Relaxed structures from a DFT study of Ni(CH3N(CH3)CH2CHN(CH3)CH3)Cl2 adsorbed on Al/Ni-terminated NiAl(110)

They can include metastable forms and reference structures, such as a clean host or a free molecule. Learned potentials proposed many of the starting structures, and made any amorphous part.

A slab (Al56C6Cl2H15N2Ni57), relaxed in rev-vdW-DF2 with the first 56 atoms held:
138
Lattice="14.112 0 0 -4.704 11.6418 0 0 0 25" pbc="T T F"
Ni 0 0 6
Ni 7.056 0 6
Al 4.704 0.832 6
Al 11.76 0.832 6
Ni 2.352 1.663 6
Ni 9.408 1.663 6
Al 0 2.495 6
Al 7.056 2.495 6
Ni 4.704 3.326 6
Ni 11.76 3.326 6
Al 2.352 4.158 6
Al 9.408 4.158 6
Ni 0 4.989 6
Ni 7.056 4.989 6
Al -2.352 5.821 6
Al 4.704 5.821 6
Ni 2.352 6.652 6
Ni 9.408 6.652 6
Al 0 7.484 6
Al 7.056 7.484 6
Ni -2.352 8.316 6
Ni 4.704 8.316 6
Al 2.352 9.147 6
Al 9.408 9.147 6
Ni 0 9.979 6
Ni 7.056 9.979 6
Al -2.352 10.81 6
Al 4.704 10.81 6
Ni 3.528 0 8.037
Ni 10.584 0 8.037
Al 1.176 0.832 8.037
Al 8.232 0.832 8.037
Ni 5.88 1.663 8.037
Ni 12.936 1.663 8.037
Al 3.528 2.495 8.037
Al 10.584 2.495 8.037
Ni 1.176 3.326 8.037
Ni 8.232 3.326 8.037
Al -1.176 4.158 8.037
Al 5.88 4.158 8.037
Ni 3.528 4.989 8.037
Ni 10.584 4.989 8.037
Al 1.176 5.821 8.037
Al 8.232 5.821 8.037
Ni -1.176 6.652 8.037
Ni 5.88 6.652 8.037
Al 3.528 7.484 8.037
Al 10.584 7.484 8.037
Ni 1.176 8.316 8.037
Ni 8.232 8.316 8.037
Al -1.176 9.147 8.037
Al 5.88 9.147 8.037
Ni -3.528 9.979 8.037
Ni 3.528 9.979 8.037
Al 1.176 10.81 8.037
Al 8.232 10.81 8.037
Al 11.769 0.83 10.049
Ni 2.352 1.659 10.021
Ni 9.422 1.661 10.032
Ni 4.712 3.321 10.027
Ni 11.754 3.319 10.039
Ni 7.05 4.992 10.038
Al 4.693 5.827 10.036
Al 11.743 5.8 10.037
Ni 9.415 6.658 10.039
Al -0.042 7.45 10.012
Al 9.417 9.151 10.046
Ni -4.695 11.64 10.031
Al 4.711 0.832 10.053
Al -0.009 2.483 10.054
Al 7.064 2.507 10.06
Al 2.355 4.158 10.086
Al 9.404 4.16 10.064
Ni 0.011 4.973 10.08
Ni 2.337 6.648 10.075
Al 7.065 7.478 10.07
Ni -2.35 8.316 10.065
Ni 4.727 8.338 10.104
Al 2.399 9.174 10.102
Ni 0.006 9.96 10.088
Ni 7.037 9.967 10.089
Al -2.343 10.808 10.062
Al 4.694 10.797 10.126
Ni 2.372 11.63 10.067
Ni -1.225 6.597 11.935
Ni 1.124 8.209 11.851
Ni 3.527 0.008 11.958
Ni 10.634 0.046 11.978
Ni 12.931 1.648 11.992
Ni 5.868 1.693 11.976
Ni 1.142 3.288 11.963
Ni 8.241 3.375 11.999
Ni 3.563 5.026 11.965
Ni 10.58 4.995 11.988
Ni 5.838 6.627 11.957
Ni 8.289 8.312 11.965
Ni -3.501 9.966 11.978
Al 8.222 0.936 12.121
Al 8.281 10.811 12.141
Al 1.2 10.854 12.139
Al 1.186 0.819 12.199
Al 3.518 2.503 12.174
Al 10.587 2.518 12.197
Al -1.198 4.133 12.197
Al 5.879 4.162 12.199
Al 8.217 5.846 12.194
Al 10.589 7.473 12.206
Al 3.475 7.567 12.165
Al -1.165 9.141 12.335
Al 1.162 5.797 12.41
Al 5.988 9.06 12.36
Ni 3.738 10.13 12.409
Ni 1.813 9.322 13.785
H 5.356 11.262 14.043
C 4.692 10.38 14.184
N 5.711 9.284 14.418
Cl -0.397 8.969 14.527
Cl 1.576 5.779 14.603
H 4.248 7.758 14.647
H 7.279 10.682 14.742
H 5.933 7.246 14.916
H 6.218 0.467 15.116
C 5.213 8.061 15.076
H 8.384 0.254 15.216
H 7.665 8.991 15.171
C 6.882 9.762 15.193
C 3.819 10.813 15.359
N 2.441 10.239 15.512
C 1.529 11.346 15.906
H 0.514 10.956 16.038
H 5.092 8.233 16.159
H 6.596 9.968 16.238
H 2.944 8.316 16.293
H 4.357 10.698 16.323
C 2.375 9.206 16.575
H 1.329 8.907 16.715
H 6.576 0.162 16.853
H 2.766 9.607 17.53

A slab (Al56C6Cl2H15N2Ni57), relaxed in rev-vdW-DF2 with the first 56 atoms held:
138
Lattice="14.112 0 0 -4.704 11.6418 0 0 0 25" pbc="T T F"
Ni 0 0 6
Ni 7.056 0 6
Al 4.704 0.832 6
Al 11.76 0.832 6
Ni 2.352 1.663 6
Ni 9.408 1.663 6
Al 0 2.495 6
Al 7.056 2.495 6
Ni 4.704 3.326 6
Ni 11.76 3.326 6
Al 2.352 4.158 6
Al 9.408 4.158 6
Ni 0 4.989 6
Ni 7.056 4.989 6
Al -2.352 5.821 6
Al 4.704 5.821 6
Ni 2.352 6.652 6
Ni 9.408 6.652 6
Al 0 7.484 6
Al 7.056 7.484 6
Ni -2.352 8.316 6
Ni 4.704 8.316 6
Al 2.352 9.147 6
Al 9.408 9.147 6
Ni 0 9.979 6
Ni 7.056 9.979 6
Al -2.352 10.81 6
Al 4.704 10.81 6
Ni 3.528 0 8.037
Ni 10.584 0 8.037
Al 1.176 0.832 8.037
Al 8.232 0.832 8.037
Ni 5.88 1.663 8.037
Ni 12.936 1.663 8.037
Al 3.528 2.495 8.037
Al 10.584 2.495 8.037
Ni 1.176 3.326 8.037
Ni 8.232 3.326 8.037
Al -1.176 4.158 8.037
Al 5.88 4.158 8.037
Ni 3.528 4.989 8.037
Ni 10.584 4.989 8.037
Al 1.176 5.821 8.037
Al 8.232 5.821 8.037
Ni -1.176 6.652 8.037
Ni 5.88 6.652 8.037
Al 3.528 7.484 8.037
Al 10.584 7.484 8.037
Ni 1.176 8.316 8.037
Ni 8.232 8.316 8.037
Al -1.176 9.147 8.037
Al 5.88 9.147 8.037
Ni -3.528 9.979 8.037
Ni 3.528 9.979 8.037
Al 1.176 10.81 8.037
Al 8.232 10.81 8.037
Al 2.374 4.167 10.043
Ni 0.023 5.002 10.023
Ni 7.042 4.978 10.008
Al -2.33 5.817 10.047
Ni 9.408 6.649 10.043
Ni 2.36 6.652 10.04
Ni -2.339 8.331 10.015
Al 2.345 9.128 10.04
Ni 0.004 9.982 10.047
Al -2.333 10.817 10.046
Al 4.658 10.784 10.006
Ni 2.315 11.632 10.012
Ni 0.016 0 10.101
Al 4.697 0.836 10.063
Al 11.787 0.837 10.125
Ni 2.359 1.671 10.052
Ni 9.431 1.667 10.052
Al 0.012 2.499 10.057
Al 7.051 2.486 10.052
Ni 4.71 3.324 10.055
Ni 11.757 3.298 10.132
Al 9.414 4.142 10.056
Al 4.702 5.816 10.056
Al 0.011 7.49 10.059
Ni 4.736 8.31 10.101
Al 9.372 9.126 10.109
Ni 7.012 9.953 10.11
Al 7.082 7.497 10.153
Ni 1.236 3.37 11.943
Ni 10.597 4.978 11.949
Ni 3.475 9.945 11.946
Ni -3.478 9.992 11.941
Ni 5.702 11.59 11.89
Ni 5.867 1.656 11.987
Ni 8.232 3.282 11.96
Ni 3.534 4.975 11.997
Ni 5.838 6.595 11.985
Ni -1.128 6.68 11.982
Ni 1.191 8.324 11.989
Ni -1.154 11.634 11.998
Al 8.173 0.819 12.116
Ni 13.074 1.778 12.088
Al -1.141 4.243 12.147
Al 8.214 5.74 12.092
Al 10.667 7.463 12.078
Al 8.202 10.787 12.107
Al 1.263 0.805 12.245
Al 3.544 2.491 12.21
Al 5.893 4.137 12.209
Al 1.199 5.833 12.206
Al 3.517 7.464 12.191
Ni 8.322 8.233 12.241
Al -1.157 9.153 12.2
Al 1.175 10.807 12.204
Al 10.601 2.434 12.401
Al 5.862 9.152 12.463
Ni 11.78 0.438 13.755
Cl -0.132 1.316 14.25
H 4.142 10.919 14.313
N 8.449 8.174 14.48
H 10.327 9.156 14.529
C 6.077 9.285 14.539
Cl 10.735 2.573 14.684
H 8.424 6.05 14.719
H 10.053 6.777 14.673
H 8.929 10.239 14.665
H 6.607 7.305 14.895
H 5.117 8.885 14.924
C 9.023 6.918 15.029
C 9.325 9.262 14.968
N 6.13 10.733 15.034
C 7.08 8.284 15.08
C 4.71 11.137 15.228
H 9.349 0.565 15.452
H 9.035 6.96 16.135
H 9.41 9.218 16.072
H 4.275 10.55 16.059
H 7.215 8.369 16.179
H 7.828 10.685 16.345
C 6.759 10.903 16.372
H 11.33 0.309 16.674
H 6.269 10.254 17.121

A slab (Al56C6Cl2H15N2Ni57), relaxed in rev-vdW-DF2 with the first 56 atoms held:
138
Lattice="14.112 0 0 -4.704 11.6418 0 0 0 25" pbc="T T F"
Ni 0 0 6
Ni 7.056 0 6
Al 4.704 0.832 6
Al 11.76 0.832 6
Ni 2.352 1.663 6
Ni 9.408 1.663 6
Al 0 2.495 6
Al 7.056 2.495 6
Ni 4.704 3.326 6
Ni 11.76 3.326 6
Al 2.352 4.158 6
Al 9.408 4.158 6
Ni 0 4.989 6
Ni 7.056 4.989 6
Al -2.352 5.821 6
Al 4.704 5.821 6
Ni 2.352 6.652 6
Ni 9.408 6.652 6
Al 0 7.484 6
Al 7.056 7.484 6
Ni -2.352 8.316 6
Ni 4.704 8.316 6
Al 2.352 9.147 6
Al 9.408 9.147 6
Ni 0 9.979 6
Ni 7.056 9.979 6
Al -2.352 10.81 6
Al 4.704 10.81 6
Ni 3.528 0 8.037
Ni 10.584 0 8.037
Al 1.176 0.832 8.037
Al 8.232 0.832 8.037
Ni 5.88 1.663 8.037
Ni 12.936 1.663 8.037
Al 3.528 2.495 8.037
Al 10.584 2.495 8.037
Ni 1.176 3.326 8.037
Ni 8.232 3.326 8.037
Al -1.176 4.158 8.037
Al 5.88 4.158 8.037
Ni 3.528 4.989 8.037
Ni 10.584 4.989 8.037
Al 1.176 5.821 8.037
Al 8.232 5.821 8.037
Ni -1.176 6.652 8.037
Ni 5.88 6.652 8.037
Al 3.528 7.484 8.037
Al 10.584 7.484 8.037
Ni 1.176 8.316 8.037
Ni 8.232 8.316 8.037
Al -1.176 9.147 8.037
Al 5.88 9.147 8.037
Ni -3.528 9.979 8.037
Ni 3.528 9.979 8.037
Al 1.176 10.81 8.037
Al 8.232 10.81 8.037
Ni 7.069 0.019 10.024
Al 11.749 0.811 10.049
Ni 9.392 1.65 10.022
Ni 2.357 1.677 10.04
Ni 7.043 4.99 10.037
Ni 4.728 8.306 10.021
Al 2.375 9.17 10.029
Ni 7.057 9.962 10.045
Ni 9.401 11.623 10.022
Al 4.712 0.833 10.06
Al 0.004 2.479 10.058
Al 7.049 2.501 10.058
Ni 4.695 3.349 10.064
Ni 11.758 3.321 10.094
Al 2.37 4.179 10.124
Al 9.403 4.15 10.088
Ni 0.018 4.994 10.103
Al 4.681 5.804 10.129
Al 11.753 5.803 10.082
Ni 2.349 6.639 10.053
Ni 9.407 6.628 10.06
Al 0.02 7.499 10.05
Al 7.064 7.473 10.066
Ni -2.332 8.319 10.06
Al 9.408 9.132 10.059
Ni -0.012 9.972 10.066
Al -2.35 10.807 10.059
Al 4.712 10.805 10.059
Ni -1.151 6.738 11.945
Ni 1.243 8.409 11.945
Ni 12.915 1.617 11.954
Ni 5.89 1.673 11.99
Ni 1.158 3.277 12.001
Ni 8.213 3.292 11.994
Ni 10.533 4.979 12.05
Ni 5.91 6.665 12.001
Ni 8.232 8.308 11.995
Ni -3.514 9.97 11.97
Ni 3.55 9.993 11.981
Ni -1.173 11.608 11.972
Ni 5.882 11.609 11.993
Al 10.546 2.423 12.139
Al 3.543 2.459 12.13
Al 3.555 7.51 12.084
Al 10.568 7.506 12.135
Al 1.168 0.793 12.161
Al 8.229 0.82 12.208
Al -1.153 4.107 12.176
Al 5.897 4.16 12.172
Al 8.212 5.806 12.207
Al 1.192 5.858 12.234
Al 5.884 9.136 12.207
Al 1.193 10.846 12.159
Al 8.243 10.789 12.194
Ni 3.475 4.987 12.303
Al -1.168 9.143 12.498
Ni 0.317 7.359 13.848
H 1.139 3.264 14.048
Cl 11.847 4.637 14.126
C 3.221 5.228 14.524
H 3.631 7.314 14.549
H 3.428 2.301 14.551
H 4.313 5.108 14.571
H 2.475 9.177 14.744
Cl -1.236 8.878 14.811
H 0.641 4.755 14.886
C 1.249 3.853 15.018
C 3.022 6.617 15.149
N 2.633 4.157 15.236
C 3.431 2.97 15.447
N 1.703 7.293 15.377
C 2.042 8.724 15.646
H 4.472 3.234 15.671
H 0.841 3.227 15.826
H 1.131 9.268 15.92
H 3.509 6.572 16.148
H 3.011 2.384 16.277
H 2.77 8.783 16.476
H 0.863 5.712 16.554
C 1.059 6.783 16.618
H 0.111 7.316 16.769
H 1.721 6.967 17.485

A slab (Al56C6Cl2H15N2Ni57), relaxed in rev-vdW-DF2 with the first 56 atoms held:
138
Lattice="14.112 0 0 -4.704 11.6418 0 0 0 25" pbc="T T F"
Ni 0 0 6
Ni 7.056 0 6
Al 4.704 0.832 6
Al 11.76 0.832 6
Ni 2.352 1.663 6
Ni 9.408 1.663 6
Al 0 2.495 6
Al 7.056 2.495 6
Ni 4.704 3.326 6
Ni 11.76 3.326 6
Al 2.352 4.158 6
Al 9.408 4.158 6
Ni 0 4.989 6
Ni 7.056 4.989 6
Al -2.352 5.821 6
Al 4.704 5.821 6
Ni 2.352 6.652 6
Ni 9.408 6.652 6
Al 0 7.484 6
Al 7.056 7.484 6
Ni -2.352 8.316 6
Ni 4.704 8.316 6
Al 2.352 9.147 6
Al 9.408 9.147 6
Ni 0 9.979 6
Ni 7.056 9.979 6
Al -2.352 10.81 6
Al 4.704 10.81 6
Ni 3.528 0 8.037
Ni 10.584 0 8.037
Al 1.176 0.832 8.037
Al 8.232 0.832 8.037
Ni 5.88 1.663 8.037
Ni 12.936 1.663 8.037
Al 3.528 2.495 8.037
Al 10.584 2.495 8.037
Ni 1.176 3.326 8.037
Ni 8.232 3.326 8.037
Al -1.176 4.158 8.037
Al 5.88 4.158 8.037
Ni 3.528 4.989 8.037
Ni 10.584 4.989 8.037
Al 1.176 5.821 8.037
Al 8.232 5.821 8.037
Ni -1.176 6.652 8.037
Ni 5.88 6.652 8.037
Al 3.528 7.484 8.037
Al 10.584 7.484 8.037
Ni 1.176 8.316 8.037
Ni 8.232 8.316 8.037
Al -1.176 9.147 8.037
Al 5.88 9.147 8.037
Ni -3.528 9.979 8.037
Ni 3.528 9.979 8.037
Al 1.176 10.81 8.037
Al 8.232 10.81 8.037
Ni 7.076 0.013 10.019
Ni 2.354 1.667 10.034
Ni 9.41 1.662 10.047
Ni 4.716 3.336 10.041
Ni 11.743 3.313 10.031
Al 9.388 4.144 10.043
Ni 7.058 4.996 10.047
Ni 9.397 6.645 10.03
Ni 4.71 8.326 10.023
Ni 7.054 9.976 10.047
Ni 9.402 11.629 10.045
Al 4.714 0.844 10.057
Al 11.757 0.824 10.073
Al -0.004 2.479 10.057
Al 7.06 2.5 10.069
Al 2.363 4.16 10.069
Ni 0.005 4.997 10.105
Al 4.71 5.828 10.058
Al 11.753 5.809 10.059
Ni 2.343 6.659 10.056
Al 0.003 7.485 10.125
Al 7.054 7.486 10.067
Ni -2.338 8.298 10.086
Al 9.404 9.14 10.065
Al 2.345 9.153 10.087
Ni -0.007 9.969 10.111
Al -2.358 10.812 10.066
Al 4.714 10.817 10.063
Ni 10.518 4.945 11.943
Ni 3.543 0.023 11.966
Ni 12.936 1.633 12.002
Ni 5.889 1.696 11.997
Ni 1.169 3.307 11.972
Ni 8.234 3.329 11.999
Ni 3.574 4.992 11.99
Ni -1.256 6.608 12.019
Ni 5.889 6.656 11.996
Ni 8.205 8.318 11.998
Ni -3.544 9.982 11.994
Ni 3.557 10.013 11.985
Ni 5.878 11.64 12.006
Al -1.194 4.08 12.136
Al 3.563 7.5 12.113
Ni 1.223 8.335 12.077
Al 1.218 10.884 12.132
Al 1.186 0.825 12.187
Al 8.238 0.846 12.208
Al 3.529 2.505 12.186
Al 10.583 2.481 12.209
Al 5.894 4.168 12.206
Al 1.257 5.798 12.205
Al 8.222 5.825 12.21
Al 10.517 7.492 12.153
Al -1.225 9.191 12.225
Al 5.877 9.151 12.199
Al 8.227 10.802 12.201
Cl -1.242 5.841 14.261
Cl 0.136 8.886 14.252
H 1.644 4.151 14.635
H 4.059 7.218 14.646
Ni 0.782 6.479 14.687
H 0.121 2.661 14.9
H 3.218 8.728 15.114
H 3.503 5.251 15.393
C 1.442 4.74 15.54
C 3.518 7.728 15.455
H -1.259 3.409 15.746
N 2.33 6.946 15.828
C -0.239 3.005 15.879
C 2.65 5.497 16.044
H 4.2 7.821 16.322
N 0.67 4.001 16.424
H -0.292 2.144 16.564
H 1.488 8.626 16.784
C 1.705 7.576 17.015
H 2.943 5.294 17.091
H 0.764 7.077 17.269
H -0.63 5.159 17.639
C 0.265 4.51 17.72
H 2.396 7.523 17.878
H 1.075 5.075 18.194
H 0.01 3.663 18.372

A slab (Al56C6Cl2H15N2Ni57), relaxed in rev-vdW-DF2 with the first 56 atoms held:
138
Lattice="14.112 0 0 -4.704 11.6418 0 0 0 25" pbc="T T F"
Ni 0 0 6
Ni 7.056 0 6
Al 4.704 0.832 6
Al 11.76 0.832 6
Ni 2.352 1.663 6
Ni 9.408 1.663 6
Al 0 2.495 6
Al 7.056 2.495 6
Ni 4.704 3.326 6
Ni 11.76 3.326 6
Al 2.352 4.158 6
Al 9.408 4.158 6
Ni 0 4.989 6
Ni 7.056 4.989 6
Al -2.352 5.821 6
Al 4.704 5.821 6
Ni 2.352 6.652 6
Ni 9.408 6.652 6
Al 0 7.484 6
Al 7.056 7.484 6
Ni -2.352 8.316 6
Ni 4.704 8.316 6
Al 2.352 9.147 6
Al 9.408 9.147 6
Ni 0 9.979 6
Ni 7.056 9.979 6
Al -2.352 10.81 6
Al 4.704 10.81 6
Ni 3.528 0 8.037
Ni 10.584 0 8.037
Al 1.176 0.832 8.037
Al 8.232 0.832 8.037
Ni 5.88 1.663 8.037
Ni 12.936 1.663 8.037
Al 3.528 2.495 8.037
Al 10.584 2.495 8.037
Ni 1.176 3.326 8.037
Ni 8.232 3.326 8.037
Al -1.176 4.158 8.037
Al 5.88 4.158 8.037
Ni 3.528 4.989 8.037
Ni 10.584 4.989 8.037
Al 1.176 5.821 8.037
Al 8.232 5.821 8.037
Ni -1.176 6.652 8.037
Ni 5.88 6.652 8.037
Al 3.528 7.484 8.037
Al 10.584 7.484 8.037
Ni 1.176 8.316 8.037
Ni 8.232 8.316 8.037
Al -1.176 9.147 8.037
Al 5.88 9.147 8.037
Ni -3.528 9.979 8.037
Ni 3.528 9.979 8.037
Al 1.176 10.81 8.037
Al 8.232 10.81 8.037
Ni 7.061 0.019 10.038
Al 11.736 0.822 10.037
Al -0.036 2.467 10.019
Ni 7.066 5.001 10.021
Ni 9.397 6.661 10.026
Al -0.004 7.492 10.046
Al 7.063 7.499 10.045
Ni -2.364 8.324 10.031
Ni -0.004 9.991 10.029
Ni 7.042 9.98 10.041
Ni 9.395 11.611 10.005
Al 4.702 0.846 10.07
Ni 2.371 1.681 10.057
Ni 9.415 1.683 10.061
Al 7.053 2.507 10.059
Ni 4.68 3.336 10.124
Al 2.372 4.19 10.108
Al 9.408 4.16 10.052
Ni -0.028 4.971 10.069
Al 4.709 5.834 10.068
Al 11.75 5.821 10.054
Ni 2.369 6.68 10.103
Ni 4.706 8.328 10.062
Al 9.4 9.143 10.069
Al 2.355 9.178 10.059
Al -2.358 10.814 10.06
Al 4.7 10.823 10.064
Ni 11.748 3.323 10.168
Ni 12.873 1.595 11.924
Ni 1.139 3.194 11.878
Ni -1.215 6.69 11.945
Ni 5.93 6.703 11.95
Ni 1.164 8.361 11.949
Ni 3.516 0.018 11.97
Ni 10.581 0.035 11.988
Ni 5.866 1.685 11.981
Ni 8.269 3.339 11.975
Ni 10.553 5.009 11.954
Ni 8.216 8.318 11.993
Ni -3.536 9.965 11.985
Ni 3.525 10.025 11.998
Al 1.146 0.784 12.134
Ni 3.638 5.052 12.082
Al 1.117 5.854 12.114
Al 8.225 0.861 12.181
Al 5.956 4.165 12.156
Al 8.238 5.831 12.195
Al 10.566 7.486 12.194
Al -1.182 9.169 12.179
Al 5.878 9.186 12.201
Al 1.167 10.837 12.197
Al 8.225 10.799 12.187
Al -1.157 4.19 12.337
Al 3.511 7.587 12.254
Al 3.496 2.526 12.445
Al 10.591 2.527 12.491
Ni 1.879 4.379 13.77
Cl 3.525 6.181 14.242
H -0.65 2.632 14.324
C -0.96 3.689 14.34
H -0.539 6.311 14.479
Cl 3.345 2.63 14.725
N 10.848 2.718 14.689
H 9.167 4.003 14.85
H 11.316 4.758 14.832
H 12.25 1.119 14.859
H 10.547 0.644 14.978
H 8.801 2.27 15.041
N 0.201 4.393 15.01
C 11.811 3.803 15.077
C 11.275 1.417 15.262
C 9.528 3.059 15.279
C -0.146 5.79 15.365
H 0.755 6.314 15.713
H 0.866 2.648 16.013
H 11.913 3.754 16.182
H -0.908 5.819 16.166
C 0.593 3.682 16.254
H 11.328 1.493 16.363
H 9.62 3.153 16.375
H 1.467 4.181 16.695
H -0.227 3.689 16.993
